Relaxed structures from a DFT study of interstitial F at the 90° Shockley partial in Ge (Fd-3m)

They can include metastable forms and reference structures, such as a clean host or a free molecule. Learned potentials proposed many of the starting structures, and made any amorphous part.

The defect in the dipole's cell (FGe576, charge -1), relaxed in r2SCAN:
577
Lattice="19.6782 -19.7375 0.0104 21.9969 19.7375 -0.0297 0 0 16.0607" pbc="T T T"
Ge 20.53 -16.856 0.013
Ge 22.806 -16.017 0.013
Ge 22.706 -13.56 0.012
Ge 15.769 -13.55 0.006
Ge 18.082 -12.723 0.017
Ge 24.983 -12.693 0.009
Ge 11.008 -10.291 0.015
Ge 18.034 -10.259 0.012
Ge 24.951 -10.252 0.006
Ge 20.354 -9.445 0.011
Ge 20.373 -6.985 0.01
Ge 27.265 -6.997 -0.002
Ge 15.727 -6.155 0.004
Ge 22.695 -6.166 0.008
Ge 29.574 -6.198 0.019
Ge 8.611 -6.142 0.003
Ge 29.601 -3.754 0.028
Ge 36.321 -3.79 -0.013
Ge 15.826 -3.686 0.003
Ge 22.79 -3.705 0.006
Ge 3.828 -2.878 0.013
Ge 18.197 -2.878 0.004
Ge 25.119 -2.887 -0.002
Ge 18.515 -0.426 0.006
Ge 1.139 0.414 0.03
Ge 21.141 2.87 -0.008
Ge 14.359 3.019 0.011
Ge 23.484 3.702 -0.009
Ge 16.66 3.766 -0.002
Ge 30.635 6.101 0.015
Ge 16.722 6.202 0.001
Ge 23.605 6.163 -0.01
Ge 19.026 7.008 -0.007
Ge 25.946 6.975 -0.008
Ge 25.981 9.445 -0.011
Ge 12.161 9.457 -0.014
Ge 19.047 9.456 -0.004
Ge 14.459 10.257 0.022
Ge 21.35 10.282 -0.013
Ge 28.312 10.266 0.001
Ge 21.315 12.739 -0.015
Ge 28.288 12.743 -0.015
Ge 16.718 13.511 -0.015
Ge 23.619 13.563 -0.019
Ge 23.524 16.024 -0.019
Ge 18.897 16.831 -0.015
Ge 3.502 -0.415 0.077
Ge 7.952 0.452 0.064
Ge 14.432 12.69 0.059
Ge 31.908 -2.972 0.169
Ge 13.924 0.641 0.269
Ge 32.466 -0.619 0.693
Ge 11.604 0.649 1.296
Ge 34.775 -0.61 1.741
Ge 11.046 3.001 1.835
Ge 12.194 -6.079 1.945
Ge 12.232 -3.576 1.867
Ge 24.319 0.401 1.94
Ge 8.723 7.068 1.936
Ge 17.092 -16.857 2.025
Ge 19.377 -16.012 2.027
Ge 19.251 -13.556 2.023
Ge 26.132 -13.526 2
Ge 14.563 -12.757 2.023
Ge 21.55 -12.732 2.019
Ge 14.523 -10.268 2.014
Ge 21.505 -10.278 2.016
Ge 28.38 -10.249 1.983
Ge 30.693 -9.495 2.002
Ge 9.836 -9.434 2.025
Ge 16.859 -9.447 2.023
Ge 23.805 -9.448 2.017
Ge 30.682 -7.076 2.012
Ge 16.877 -6.971 2.024
Ge 23.819 -7.002 2.016
Ge 9.843 -6.926 2.006
Ge 19.221 -6.165 2.021
Ge 26.125 -6.195 2.008
Ge 26.192 -3.752 2.01
Ge 5.032 -3.687 2.026
Ge 19.319 -3.699 2.023
Ge 28.497 -2.982 2.047
Ge 35.215 -3.005 2.012
Ge 21.665 -2.877 2.013
Ge 7.352 -2.827 2.037
Ge 14.672 -2.812 1.991
Ge 28.69 -0.544 1.964
Ge 21.951 -0.423 1.989
Ge 17.488 0.426 2.037
Ge 39.383 0.415 1.991
F 33.077 2.679 2.015
Ge 4.279 2.886 2.014
Ge 17.717 2.882 2.009
Ge 24.63 2.853 1.988
Ge 27.017 3.645 1.983
Ge 20.036 3.707 2.005
Ge 34.727 3.73 1.988
Ge 6.521 3.77 1.978
Ge 13.274 3.898 1.992
Ge 27.116 6.126 1.991
Ge 20.146 6.164 2
Ge 34.198 6.153 1.995
Ge 13.302 6.303 2.007
Ge 29.473 6.931 2.038
Ge 15.61 7.037 2.01
Ge 22.464 6.996 1.999
Ge 29.504 9.435 2.006
Ge 15.612 9.464 2.024
Ge 22.499 9.458 1.997
Ge 17.904 10.282 2.004
Ge 24.82 10.28 1.996
Ge 17.866 12.725 2.004
Ge 24.795 12.747 1.992
Ge 20.153 13.555 1.996
Ge 27.114 13.582 1.995
Ge 20.055 16.006 1.992
Ge 22.333 16.845 1.989
Ge 22.03 19.307 2.002
Ge 32.969 -6.276 2.105
Ge 15.179 -0.384 2.079
Ge 4.677 0.436 2.083
Ge 31.108 2.623 2.129
Ge 32.95 -3.851 2.17
Ge 7.089 -0.355 2.189
Ge 30.952 0.209 2.423
Ge 11.748 -0.359 3.598
Ge 35.78 0.348 3.837
Ge 11.127 -2.763 3.906
Ge 38.192 -0.44 3.942
Ge 9.894 3.855 3.858
Ge 9.878 6.277 3.919
Ge 20.537 -16.851 4.037
Ge 22.811 -16.01 4.034
Ge 15.757 -13.57 4.037
Ge 22.701 -13.56 4.027
Ge 18.073 -12.739 4.031
Ge 24.986 -12.729 4.02
Ge 11.007 -10.296 4.026
Ge 18.031 -10.275 4.027
Ge 24.942 -10.287 4.019
Ge 20.35 -9.458 4.025
Ge 27.233 -9.471 4.001
Ge 13.339 -9.426 4.016
Ge 20.372 -6.997 4.024
Ge 27.229 -7.046 4.014
Ge 13.349 -6.92 3.984
Ge 29.54 -6.318 4.019
Ge 22.689 -6.171 4.022
Ge 8.678 -6.057 4.025
Ge 15.711 -6.127 4.031
Ge 29.557 -3.915 4.037
Ge 36.332 -3.768 4.042
Ge 22.783 -3.715 4.018
Ge 15.783 -3.646 4.034
Ge 8.67 -3.536 4.013
Ge 3.8 -2.885 4.025
Ge 18.176 -2.863 4.034
Ge 25.101 -2.898 4.016
Ge 3.483 -0.422 4.032
Ge 25.311 -0.441 3.993
Ge 1.158 0.424 4.012
Ge 20.863 0.415 4.034
Ge 27.622 0.353 3.956
Ge 28.087 2.793 4.043
Ge 14.3 2.91 3.974
Ge 21.155 2.869 4.008
Ge 7.63 3.015 4.012
Ge 16.608 3.716 4.012
Ge 23.499 3.697 4.002
Ge 37.92 3.702 4.027
Ge 16.702 6.168 4.014
Ge 23.616 6.164 4.001
Ge 33 6.931 4.034
Ge 19.01 6.988 4.007
Ge 25.96 6.979 3.999
Ge 12.164 7.072 4.012
Ge 19.037 9.439 4.006
Ge 12.155 9.49 4.022
Ge 26 9.458 3.996
Ge 14.466 10.247 4.04
Ge 21.34 10.273 4.006
Ge 28.336 10.296 4.01
Ge 21.307 12.729 4.003
Ge 28.336 12.791 3.995
Ge 16.717 13.526 4.021
Ge 23.609 13.554 3.999
Ge 23.505 16.011 3.996
Ge 18.902 16.846 3.999
Ge 18.493 -0.411 4.085
Ge 14.037 0.451 4.056
Ge 35.627 2.824 4.068
Ge 30.635 6.096 4.072
Ge 14.448 12.669 4.077
Ge 31.787 -3.014 4.195
Ge 8.056 0.626 4.295
Ge 30.508 3.6 4.258
Ge 31.201 -0.674 4.755
Ge 10.367 0.639 5.333
Ge 28.885 -0.661 5.769
Ge 10.929 2.979 5.863
Ge 19.241 -13.564 6.045
Ge 26.13 -13.512 6.041
Ge 14.568 -12.736 6.041
Ge 21.542 -12.739 6.038
Ge 14.532 -10.26 6.02
Ge 21.497 -10.284 6.036
Ge 28.387 -10.261 6.003
Ge 23.799 -9.459 6.027
Ge 30.686 -9.465 6.039
Ge 9.836 -9.44 6.038
Ge 16.864 -9.444 6.033
Ge 16.887 -6.975 6.027
Ge 23.81 -7.013 6.03
Ge 9.843 -6.935 6.027
Ge 19.228 -6.167 6.031
Ge 26.115 -6.212 6.023
Ge 12.19 -6.086 6.009
Ge 26.165 -3.778 6.027
Ge 5.017 -3.709 6.019
Ge 19.332 -3.706 6.028
Ge 12.217 -3.586 5.976
Ge 28.467 -3.04 6.018
Ge 21.676 -2.878 6.03
Ge 35.168 -2.922 6.028
Ge 7.318 -2.824 6.012
Ge 34.896 -0.455 5.958
Ge 21.967 -0.427 6.037
Ge 24.295 0.417 6.024
Ge 39.364 0.408 5.951
Ge 4.284 2.897 6.03
Ge 17.701 2.874 6.023
Ge 24.607 2.869 6.024
Ge 13.237 3.743 5.991
Ge 20.03 3.699 6.014
Ge 26.971 3.683 6.037
Ge 34.328 3.678 6.038
Ge 6.532 3.792 6.041
Ge 34.245 6.15 6.027
Ge 13.271 6.188 6.002
Ge 20.141 6.16 6.014
Ge 27.109 6.153 6.015
Ge 8.738 7.046 5.956
Ge 15.577 6.992 6.024
Ge 22.465 6.985 6.011
Ge 15.595 9.432 6.043
Ge 22.498 9.447 6.009
Ge 29.497 9.456 6.024
Ge 17.895 10.251 6.015
Ge 24.82 10.266 6.007
Ge 17.868 12.694 6.013
Ge 24.791 12.733 6.002
Ge 20.148 13.557 6.01
Ge 27.107 13.564 6.002
Ge 20.058 16.015 6.01
Ge 22.34 16.85 6.006
Ge 22.049 19.317 5.984
Ge 17.079 -16.863 6.07
Ge 19.367 -16.022 6.053
Ge 30.678 -7.045 6.05
Ge 32.977 -6.268 6.092
Ge 14.626 -2.814 6.067
Ge 6.809 -0.387 6.123
Ge 4.507 0.43 6.065
Ge 17.314 0.43 6.093
Ge 29.463 6.969 6.057
Ge 32.949 -3.848 6.152
Ge 14.89 -0.346 6.195
Ge 32.009 2.783 6.152
Ge 32.617 0.377 6.441
Ge 10.228 -0.39 7.608
Ge 10.849 -2.8 7.91
Ge 27.929 0.339 7.865
Ge 36.039 0.381 7.934
Ge 9.898 3.841 7.904
Ge 22.809 -16.016 8.05
Ge 22.706 -13.56 8.045
Ge 24.983 -12.693 8.04
Ge 11.011 -10.292 8.046
Ge 18.026 -10.267 8.046
Ge 24.95 -10.252 8.037
Ge 13.347 -9.45 8.03
Ge 20.347 -9.449 8.044
Ge 27.251 -9.436 8.011
Ge 13.375 -6.962 8
Ge 20.372 -6.987 8.043
Ge 27.265 -6.997 8.03
Ge 15.727 -6.155 8.036
Ge 22.695 -6.165 8.04
Ge 8.612 -6.142 8.033
Ge 36.319 -3.794 8.013
Ge 8.527 -3.666 8.021
Ge 15.827 -3.686 8.034
Ge 22.796 -3.704 8.04
Ge 3.829 -2.879 8.044
Ge 18.197 -2.877 8.037
Ge 25.126 -2.881 8.033
Ge 18.514 -0.426 8.038
Ge 25.505 -0.437 7.963
Ge 38.344 -0.435 7.99
Ge 20.843 0.419 8.022
Ge 28.208 2.807 7.981
Ge 35.538 2.819 8.044
Ge 7.684 2.917 8.021
Ge 21.14 2.87 8.027
Ge 14.357 3.019 8.04
Ge 23.482 3.703 8.032
Ge 37.842 3.709 8.037
Ge 16.658 3.767 8.028
Ge 30.654 6.087 8.043
Ge 16.721 6.203 8.032
Ge 23.608 6.164 8.022
Ge 9.871 6.262 7.963
Ge 33.001 6.939 8.029
Ge 12.169 7.035 8.005
Ge 19.025 7.009 8.023
Ge 25.951 6.974 8.026
Ge 25.983 9.444 8.02
Ge 12.162 9.455 8.016
Ge 19.046 9.457 8.026
Ge 21.349 10.283 8.017
Ge 28.314 10.265 8.034
Ge 21.314 12.74 8.016
Ge 28.29 12.742 8.015
Ge 16.718 13.509 8.013
Ge 23.619 13.564 8.012
Ge 23.523 16.024 8.013
Ge 18.892 16.835 8.015
Ge 20.533 -16.856 8.059
Ge 15.748 -13.564 8.053
Ge 18.064 -12.733 8.052
Ge 29.572 -6.198 8.052
Ge 29.602 -3.754 8.064
Ge 3.502 -0.416 8.11
Ge 1.138 0.414 8.065
Ge 7.953 0.451 8.095
Ge 30.624 3.587 8.079
Ge 14.459 10.255 8.052
Ge 14.432 12.687 8.089
Ge 31.911 -2.988 8.192
Ge 13.924 0.641 8.299
Ge 32.474 -0.648 8.721
Ge 11.604 0.648 9.326
Ge 34.786 -0.629 9.76
Ge 12.233 -3.577 9.897
Ge 11.046 3 9.865
Ge 26.134 -13.526 10.03
Ge 21.546 -12.731 10.05
Ge 14.508 -10.293 10.043
Ge 21.506 -10.275 10.046
Ge 28.381 -10.249 10.013
Ge 30.693 -9.496 10.033
Ge 23.808 -9.441 10.047
Ge 30.682 -7.079 10.042
Ge 23.83 -6.991 10.046
Ge 9.844 -6.927 10.037
Ge 26.138 -6.174 10.039
Ge 12.195 -6.08 9.975
Ge 26.227 -3.723 10.04
Ge 35.215 -3.018 10.042
Ge 21.667 -2.875 10.044
Ge 14.672 -2.813 10.021
Ge 28.796 -0.461 9.998
Ge 21.957 -0.42 10.02
Ge 24.328 0.406 9.971
Ge 39.371 0.416 10.023
Ge 4.289 2.886 10.043
Ge 17.713 2.883 10.04
Ge 24.652 2.857 10.017
Ge 34.178 3.538 10.04
Ge 27.049 3.643 10.014
Ge 20.03 3.709 10.035
Ge 6.528 3.771 10.007
Ge 13.274 3.897 10.023
Ge 27.13 6.124 10.021
Ge 34.173 6.057 10.026
Ge 20.145 6.165 10.03
Ge 13.301 6.302 10.038
Ge 15.609 7.037 10.041
Ge 22.465 6.997 10.028
Ge 8.724 7.068 9.966
Ge 29.509 9.428 10.036
Ge 22.499 9.459 10.028
Ge 17.903 10.284 10.035
Ge 24.82 10.28 10.025
Ge 17.864 12.727 10.035
Ge 24.796 12.747 10.022
Ge 20.151 13.557 10.026
Ge 27.115 13.581 10.025
Ge 20.049 16.007 10.021
Ge 22.329 16.846 10.02
Ge 22.021 19.307 10.033
Ge 17.06 -16.858 10.06
Ge 19.354 -16.014 10.059
Ge 19.245 -13.558 10.054
Ge 14.514 -12.788 10.057
Ge 16.844 -9.458 10.055
Ge 9.839 -9.434 10.055
Ge 16.874 -6.979 10.054
Ge 32.968 -6.281 10.136
Ge 19.218 -6.167 10.052
Ge 5.033 -3.688 10.057
Ge 19.32 -3.701 10.053
Ge 28.537 -2.92 10.08
Ge 7.353 -2.828 10.067
Ge 15.176 -0.385 10.11
Ge 4.679 0.435 10.114
Ge 17.485 0.427 10.067
Ge 31.718 2.756 10.147
Ge 29.491 6.924 10.066
Ge 15.611 9.465 10.055
Ge 32.951 -3.859 10.198
Ge 7.091 -0.356 10.22
Ge 31.086 0.355 10.45
Ge 11.746 -0.36 11.629
Ge 11.127 -2.764 11.936
Ge 35.761 0.35 11.866
Ge 9.895 3.854 11.889
Ge 9.878 6.276 11.95
Ge 24.988 -12.726 12.048
Ge 24.944 -10.284 12.048
Ge 27.235 -9.467 12.03
Ge 13.338 -9.426 12.043
Ge 27.233 -7.041 12.043
Ge 13.351 -6.923 12.013
Ge 29.543 -6.31 12.047
Ge 22.792 -3.712 12.046
Ge 8.67 -3.536 12.045
Ge 25.113 -2.889 12.043
Ge 25.338 -0.434 12.014
Ge 38.176 -0.442 11.972
Ge 1.156 0.423 12.04
Ge 27.651 0.376 11.972
Ge 35.503 2.822 12.013
Ge 14.296 2.909 12.005
Ge 21.153 2.87 12.034
Ge 7.633 3.015 12.042
Ge 16.605 3.716 12.043
Ge 23.497 3.698 12.019
Ge 37.827 3.687 12.027
Ge 16.701 6.168 12.045
Ge 23.619 6.165 12.028
Ge 33.002 6.929 12.04
Ge 19.009 6.989 12.037
Ge 25.964 6.979 12.024
Ge 12.164 7.071 12.043
Ge 19.036 9.44 12.037
Ge 26.001 9.458 12.026
Ge 21.339 10.273 12.036
Ge 28.338 10.295 12.036
Ge 21.306 12.729 12.033
Ge 28.337 12.789 12.025
Ge 23.608 13.554 12.028
Ge 23.503 16.01 12.024
Ge 18.897 16.846 12.03
Ge 20.547 -16.851 12.052
Ge 22.818 -16.008 12.056
Ge 15.741 -13.582 12.054
Ge 22.703 -13.559 12.054
Ge 18.06 -12.747 12.059
Ge 11.01 -10.3 12.055
Ge 18.026 -10.28 12.055
Ge 20.347 -9.459 12.054
Ge 20.374 -6.998 12.052
Ge 22.692 -6.168 12.052
Ge 8.679 -6.058 12.054
Ge 15.711 -6.128 12.059
Ge 29.566 -3.906 12.062
Ge 36.329 -3.77 12.076
Ge 15.784 -3.647 12.064
Ge 3.799 -2.886 12.054
Ge 18.176 -2.863 12.062
Ge 3.482 -0.423 12.061
Ge 18.492 -0.411 12.113
Ge 14.035 0.45 12.087
Ge 20.861 0.415 12.061
Ge 28.161 2.804 12.056
Ge 30.651 6.08 12.104
Ge 12.155 9.489 12.052
Ge 14.465 10.248 12.072
Ge 14.446 12.67 12.111
Ge 16.716 13.525 12.054
Ge 31.794 -3.006 12.222
Ge 30.608 3.578 12.185
Ge 8.056 0.626 12.325
Ge 31.228 -0.655 12.755
Ge 10.366 0.639 13.364
Ge 28.904 -0.652 13.783
Ge 10.928 2.979 13.895
Ge 17.089 -16.866 14.033
Ge 14.533 -10.258 14.047
Ge 28.388 -10.26 14.032
Ge 12.191 -6.089 14.038
Ge 5.016 -3.708 14.049
Ge 12.216 -3.587 14.008
Ge 28.475 -3.03 14.041
Ge 7.318 -2.824 14.042
Ge 34.894 -0.452 13.994
Ge 24.298 0.417 14.039
Ge 39.362 0.404 13.974
Ge 24.605 2.87 14.036
Ge 13.236 3.743 14.023
Ge 20.03 3.699 14.041
Ge 26.967 3.683 14.018
Ge 13.271 6.188 14.033
Ge 20.141 6.161 14.043
Ge 27.106 6.152 14.043
Ge 34.245 6.151 14.04
Ge 8.738 7.047 13.985
Ge 22.465 6.985 14.038
Ge 22.498 9.447 14.039
Ge 17.895 10.251 14.047
Ge 24.82 10.266 14.036
Ge 17.868 12.693 14.045
Ge 24.79 12.733 14.032
Ge 20.148 13.556 14.04
Ge 27.107 13.564 14.031
Ge 20.058 16.013 14.038
Ge 22.34 16.849 14.034
Ge 22.047 19.315 14.012
Ge 19.373 -16.022 14.055
Ge 19.244 -13.563 14.065
Ge 26.13 -13.512 14.07
Ge 14.569 -12.735 14.061
Ge 21.545 -12.738 14.065
Ge 21.5 -10.282 14.063
Ge 23.801 -9.457 14.056
Ge 30.687 -9.463 14.068
Ge 9.836 -9.442 14.063
Ge 16.865 -9.443 14.061
Ge 16.888 -6.974 14.055
Ge 23.814 -7.01 14.059
Ge 30.678 -7.044 14.078
Ge 9.843 -6.936 14.058
Ge 32.974 -6.261 14.125
Ge 19.229 -6.166 14.059
Ge 26.119 -6.208 14.051
Ge 26.172 -3.773 14.054
Ge 19.333 -3.706 14.056
Ge 21.678 -2.877 14.055
Ge 35.167 -2.92 14.066
Ge 14.626 -2.815 14.097
Ge 21.969 -0.426 14.061
Ge 4.507 0.43 14.093
Ge 17.314 0.429 14.123
Ge 4.285 2.897 14.056
Ge 17.701 2.873 14.052
Ge 34.327 3.678 14.058
Ge 6.532 3.792 14.07
Ge 15.576 6.992 14.055
Ge 29.462 6.966 14.072
Ge 15.595 9.432 14.074
Ge 29.496 9.454 14.052
Ge 32.946 -3.837 14.186
Ge 6.809 -0.386 14.152
Ge 14.89 -0.347 14.226
Ge 32.003 2.786 14.172
Ge 32.611 0.381 14.47
Ge 10.227 -0.389 15.64
Ge 10.848 -2.8 15.942
Ge 27.91 0.322 15.881
Ge 9.896 3.841 15.936
Ge 27.252 -9.436 16.04
Ge 13.374 -6.963 16.032
Ge 25.488 -0.442 15.986
Ge 38.356 -0.441 16.021
Ge 20.845 0.418 16.047
Ge 36.05 0.366 15.971
Ge 28.128 2.798 15.989
Ge 35.679 2.826 15.972
Ge 30.519 3.602 16.022
Ge 37.949 3.727 16.023
Ge 9.87 6.263 15.993
Ge 32.996 6.939 16.034
Ge 12.168 7.037 16.036
Ge 13.348 -9.451 16.057
Ge 8.526 -3.665 16.051
Ge 7.68 2.918 16.053
